Relaxed surfaces of Zr16Ge16As2Te9Sb5 (P2)

Miller indices refer to the conventional cell with roughly a = 15.4 Å, b = 8.6 Å, c = 7.7 Å, beta = 90.0°. A slab's termination, or an adsorbate's site, needn't be the most stable one. Unless it was free, the lattice is the bulk crystal's, which may come from another functional.

A (010) slab (2 As, 16 Ge, 5 Sb, 9 Te and 16 Zr atoms), relaxed in RPBE with the first 16 atoms held:
48
Lattice="7.7649 0 0 0.0072 15.567 0 0 0 21.6505" pbc="T T F"
Ge 1.942 0.003 10.837
Ge 3.883 1.933 10.819
Ge 7.765 1.93 10.815
Ge 1.942 3.863 10.808
Ge 5.823 3.861 10.808
Ge 3.884 5.824 10.82
Ge 7.766 5.824 10.802
Ge 1.944 7.785 10.792
Ge 5.828 7.782 10.792
Ge 0.006 9.743 10.802
Ge 3.888 9.743 10.82
Ge 1.949 11.706 10.808
Ge 5.83 11.704 10.808
Ge 0.007 13.637 10.815
Ge 3.889 13.634 10.819
Ge 5.83 15.564 10.837
Te 0.004 3.846 7.313
Te 3.884 3.828 7.292
Te 3.886 7.783 7.339
Te 3.888 11.739 7.292
Te 7.768 11.721 7.313
Sb 0.004 7.783 7.774
As 0 0 7.907
As 3.882 0 7.9
Zr 1.941 1.845 8.593
Zr 5.825 1.861 8.642
Zr 1.98 5.764 8.649
Zr 5.792 5.765 8.609
Zr 1.98 9.802 8.609
Zr 5.792 9.803 8.649
Zr 1.947 13.706 8.642
Zr 5.831 13.722 8.593
Zr 0.004 7.783 12.948
Zr 0 0 13.005
Zr 3.882 0 13.006
Zr 0.005 3.875 13.003
Zr 3.885 3.885 12.996
Zr 3.886 7.783 13.007
Zr 3.887 11.682 12.996
Zr 7.768 11.692 13.003
Sb 5.825 1.941 14.044
Sb 1.938 5.84 14.016
Sb 5.834 9.727 14.016
Sb 1.947 13.626 14.044
Te 1.942 1.945 14.322
Te 5.831 5.841 14.291
Te 1.941 9.726 14.291
Te 5.83 13.622 14.322

A (010) slab with H added as an adsorbate (2 As, 16 Ge, 1 H, 5 Sb, 9 Te and 16 Zr atoms), relaxed in RPBE with the first 32 atoms held:
49
Lattice="7.7649 0 0 0.0072 15.567 0 0 0 21.6505" pbc="T T F"
Te 1.942 1.945 6.079
Te 5.831 5.841 6.109
Te 1.941 9.726 6.109
Te 5.83 13.622 6.079
Sb 5.825 1.941 6.356
Sb 1.938 5.84 6.385
Sb 5.834 9.727 6.385
Sb 1.947 13.626 6.356
Zr 0 0 7.396
Zr 3.882 0 7.394
Zr 0.005 3.875 7.398
Zr 3.885 3.885 7.404
Zr 3.886 7.783 7.393
Zr 3.887 11.682 7.404
Zr 7.768 11.692 7.398
Zr 0.004 7.783 7.452
Ge 1.942 0.003 9.564
Ge 3.883 1.933 9.581
Ge 7.765 1.93 9.586
Ge 1.942 3.863 9.592
Ge 5.823 3.861 9.593
Ge 3.884 5.824 9.581
Ge 7.766 5.824 9.599
Ge 1.944 7.785 9.609
Ge 5.828 7.782 9.609
Ge 0.006 9.743 9.599
Ge 3.888 9.743 9.581
Ge 1.949 11.706 9.593
Ge 5.83 11.704 9.592
Ge 0.007 13.637 9.586
Ge 3.889 13.634 9.581
Ge 5.83 15.564 9.564
Zr 1.978 5.774 11.747
Zr 5.794 9.793 11.747
Zr 1.914 1.869 11.793
Zr 5.848 1.878 11.754
Zr 5.793 5.775 11.79
Zr 1.979 9.792 11.79
Zr 1.924 13.689 11.754
Zr 5.858 13.698 11.793
As 0 0 12.531
As 3.882 0 12.641
Sb 0.004 7.783 12.645
Te 3.885 3.814 13.097
Te 0.001 3.853 13.076
Te 3.886 7.783 13.056
Te 0.006 11.714 13.076
Te 3.887 11.753 13.097
H 3.882 0 14.18

A (010) slab with H added as an adsorbate (2 As, 16 Ge, 1 H, 5 Sb, 9 Te and 16 Zr atoms), relaxed in RPBE with the first 32 atoms held:
49
Lattice="7.7649 0 0 0.0072 15.567 0 0 0 21.6505" pbc="T T F"
Te 1.942 1.945 6.079
Te 5.831 5.841 6.109
Te 1.941 9.726 6.109
Te 5.83 13.622 6.079
Sb 5.825 1.941 6.356
Sb 1.938 5.84 6.385
Sb 5.834 9.727 6.385
Sb 1.947 13.626 6.356
Zr 0 0 7.396
Zr 3.882 0 7.394
Zr 0.005 3.875 7.398
Zr 3.885 3.885 7.404
Zr 3.886 7.783 7.393
Zr 3.887 11.682 7.404
Zr 7.768 11.692 7.398
Zr 0.004 7.783 7.452
Ge 1.942 0.003 9.564
Ge 3.883 1.933 9.581
Ge 7.765 1.93 9.586
Ge 1.942 3.863 9.592
Ge 5.823 3.861 9.593
Ge 3.884 5.824 9.581
Ge 7.766 5.824 9.599
Ge 1.944 7.785 9.609
Ge 5.828 7.782 9.609
Ge 0.006 9.743 9.599
Ge 3.888 9.743 9.581
Ge 1.949 11.706 9.593
Ge 5.83 11.704 9.592
Ge 0.007 13.637 9.586
Ge 3.889 13.634 9.581
Ge 5.83 15.564 9.564
Zr 1.938 1.842 11.806
Zr 5.826 1.858 11.754
Zr 1.975 5.765 11.757
Zr 5.795 5.765 11.785
Zr 1.977 9.802 11.785
Zr 5.796 9.802 11.758
Zr 1.945 13.709 11.754
Zr 5.833 13.725 11.806
As 0 0 12.499
As 3.881 -0.001 12.484
Sb 0.005 7.782 12.826
Te 3.883 3.827 13.094
Te 0.004 3.86 13.083
Te 3.885 7.783 13.05
Te 3.889 11.74 13.094
Te 7.768 11.707 13.083
H 0.007 7.781 14.553

A (010) slab with OH added as an adsorbate (2 As, 16 Ge, 1 H, 1 O, 5 Sb, 9 Te and 16 Zr atoms), relaxed in RPBE with the first 32 atoms held:
50
Lattice="7.7649 0 0 0.0072 15.567 0 0 0 21.6505" pbc="T T F"
Te 1.942 1.945 6.079
Te 5.831 5.841 6.109
Te 1.941 9.726 6.109
Te 5.83 13.622 6.079
Sb 5.825 1.941 6.356
Sb 1.938 5.84 6.385
Sb 5.834 9.727 6.385
Sb 1.947 13.626 6.356
Zr 0 0 7.396
Zr 3.882 0 7.394
Zr 0.005 3.875 7.398
Zr 3.885 3.885 7.404
Zr 3.886 7.783 7.393
Zr 3.887 11.682 7.404
Zr 7.768 11.692 7.398
Zr 0.004 7.783 7.452
Ge 1.942 0.003 9.564
Ge 3.883 1.933 9.581
Ge 7.765 1.93 9.586
Ge 1.942 3.863 9.592
Ge 5.823 3.861 9.593
Ge 3.884 5.824 9.581
Ge 7.766 5.824 9.599
Ge 1.944 7.785 9.609
Ge 5.828 7.782 9.609
Ge 0.006 9.743 9.599
Ge 3.888 9.743 9.581
Ge 1.949 11.706 9.593
Ge 5.83 11.704 9.592
Ge 0.007 13.637 9.586
Ge 3.889 13.634 9.581
Ge 5.83 15.564 9.564
Zr 1.938 1.84 11.808
Zr 5.827 1.857 11.755
Zr 1.987 5.756 11.755
Zr 5.786 5.757 11.783
Zr 1.981 9.811 11.787
Zr 5.789 9.814 11.758
Zr 1.944 13.709 11.754
Zr 5.835 13.725 11.808
As 0 0.001 12.506
As 3.883 0 12.482
Sb 0.004 7.783 12.733
Te 3.885 3.818 13.102
Te 0.003 3.862 13.091
Te 3.886 7.781 13.06
Te 3.888 11.748 13.102
Te 7.769 11.709 13.087
O 0.033 7.917 14.776
H 7.592 7.046 15.158

A (010) slab with OH added as an adsorbate (2 As, 16 Ge, 1 H, 1 O, 5 Sb, 9 Te and 16 Zr atoms), relaxed in RPBE with the first 32 atoms held:
50
Lattice="7.7649 0 0 0.0072 15.567 0 0 0 21.6505" pbc="T T F"
Te 3.884 3.828 6.042
Te 3.888 11.739 6.042
Te 0.004 3.846 6.063
Te 3.886 7.783 6.089
Te 7.768 11.721 6.063
Sb 0.004 7.783 6.524
As 3.882 0 6.65
As 0 0 6.657
Zr 1.941 1.845 7.343
Zr 5.831 13.722 7.343
Zr 5.825 1.861 7.392
Zr 1.98 5.764 7.399
Zr 5.792 5.765 7.359
Zr 1.98 9.802 7.359
Zr 5.792 9.803 7.399
Zr 1.947 13.706 7.392
Ge 1.944 7.785 9.542
Ge 5.828 7.782 9.542
Ge 1.942 0.003 9.587
Ge 3.883 1.933 9.569
Ge 7.765 1.93 9.565
Ge 1.942 3.863 9.558
Ge 5.823 3.861 9.558
Ge 3.884 5.824 9.57
Ge 7.766 5.824 9.552
Ge 0.006 9.743 9.552
Ge 3.888 9.743 9.57
Ge 1.949 11.706 9.558
Ge 5.83 11.704 9.558
Ge 0.007 13.637 9.565
Ge 3.889 13.634 9.569
Ge 5.83 15.564 9.587
Zr 3.909 3.854 11.74
Zr 7.749 3.852 11.74
Zr 3.907 7.815 11.738
Zr 7.751 7.807 11.7
Zr 3.909 11.664 11.744
Zr 7.748 11.675 11.746
Zr 3.904 0.014 11.757
Zr 7.747 0.014 11.758
Sb 1.949 13.626 12.699
Sb 1.942 5.836 12.783
Sb 5.84 9.728 12.846
Sb 5.827 1.935 12.872
Te 1.948 9.709 13.047
Te 1.945 1.96 13.07
Te 5.831 5.839 13.053
Te 5.831 13.62 13.063
O 1.804 5.842 14.824
H 2.694 5.967 15.197
